Relaxed structures from a DFT study of gaseous NSi2H6; name: disilylaminyl radical

They can include metastable forms and fragments. An ion may have rearranged or come apart. Learned potentials proposed many of the starting structures.

The neutral form of the molecule with SMILES [SiH3][N][SiH3] (6 H, 1 N and 2 Si atoms, doublet), relaxed in ωB97X-D3(BJ):
9
pbc="F F F"
Si 1.502 -0.346 -0.346
N 0.108 -0.305 0.676
Si -1.502 0.268 0.418
H 1.184 -0.39 -1.798
H 2.336 -1.521 -0.001
H 2.244 0.906 -0.047
H -1.958 0.131 -0.99
H -1.467 1.709 0.785
H -2.447 -0.452 1.303

The cation of the molecule with SMILES [SiH3][N][SiH3] (6 H, 1 N and 2 Si atoms, charge +1, singlet), relaxed in ωB97X-D3(BJ):
9
pbc="F F F"
Si 1.428 -0.55 -0.676
N 0.441 0.024 0.493
Si -1.319 0.427 0.326
H 0.859 -0.771 -2.007
H 2.834 -0.828 -0.364
H 0.841 0.174 1.417
H -1.59 0.106 -1.089
H -1.452 1.86 0.632
H -2.041 -0.442 1.268

The anion of the molecule with SMILES [SiH3][N][SiH3] (6 H, 1 N and 2 Si atoms, charge -1, singlet), relaxed in ωB97X-D3(BJ):
9
pbc="F F F"
Si 1.524 -0.099 0.002
N 0.005 -0.517 0.474
Si -1.522 -0.025 0.112
H 1.871 -0.3 -1.462
H 2.61 -0.876 0.707
H 1.946 1.342 0.229
H -1.984 -0.206 -1.323
H -1.857 1.433 0.368
H -2.591 -0.752 0.894

The neutral form of the molecule with SMILES [SiH2]=N[SiH3] (5 H, 1 N and 2 Si atoms, singlet), relaxed in ωB97X-D3(BJ):
8
pbc="F F F"
Si 1.682 0.171 0.317
N 0.162 0.572 0.298
Si -1.345 -0.042 -0.208
H 2.713 1.058 0.893
H 2.268 -1.085 -0.211
H -1.253 -1.39 -0.842
H -1.962 0.876 -1.2
H -2.265 -0.159 0.953

The cation of the molecule with SMILES [SiH2]=N[SiH3] (5 H, 1 N and 2 Si atoms, charge +1, doublet), relaxed in ωB97X-D3(BJ):
8
pbc="F F F"
Si 1.685 0.61 0.511
N 0.187 0.15 0.094
Si -1.397 -0.466 -0.407
H 1.845 1.911 1.169
H 2.795 -0.302 0.213
H -0.968 -1.767 -0.977
H -1.93 0.466 -1.412
H -2.215 -0.603 0.809

The anion of the molecule with SMILES [SiH2]=N[SiH3] (5 H, 1 N and 2 Si atoms, charge -1, doublet), relaxed in ωB97X-D3(BJ):
8
pbc="F F F"
Si 1.712 0.441 -0.018
N 0.156 0.471 0.529
Si -1.279 -0.067 -0.098
H 2.72 0.877 1.028
H 2.247 -0.911 -0.474
H -1.269 -1.413 -0.792
H -1.934 0.832 -1.122
H -2.354 -0.229 0.947

The neutral form of the molecule with SMILES [N][SiH3] (3 H, 1 N and 1 Si atoms, triplet), relaxed in ωB97X-D3(BJ):
5
pbc="F F F"
N 1.697 0.236 0.115
Si -0.075 -0.01 -0.005
H -0.692 1.241 -0.507
H -0.333 -1.127 -0.946
H -0.597 -0.34 1.343

The anion of the molecule with SMILES [N][SiH3] (3 H, 1 N and 1 Si atoms, charge -1, doublet), relaxed in ωB97X-D3(BJ):
5
pbc="F F F"
N 1.746 0.191 0.078
Si 0.067 0.023 0.02
H -0.768 1.204 -0.472
H -0.333 -1.1 -0.917
H -0.711 -0.318 1.292
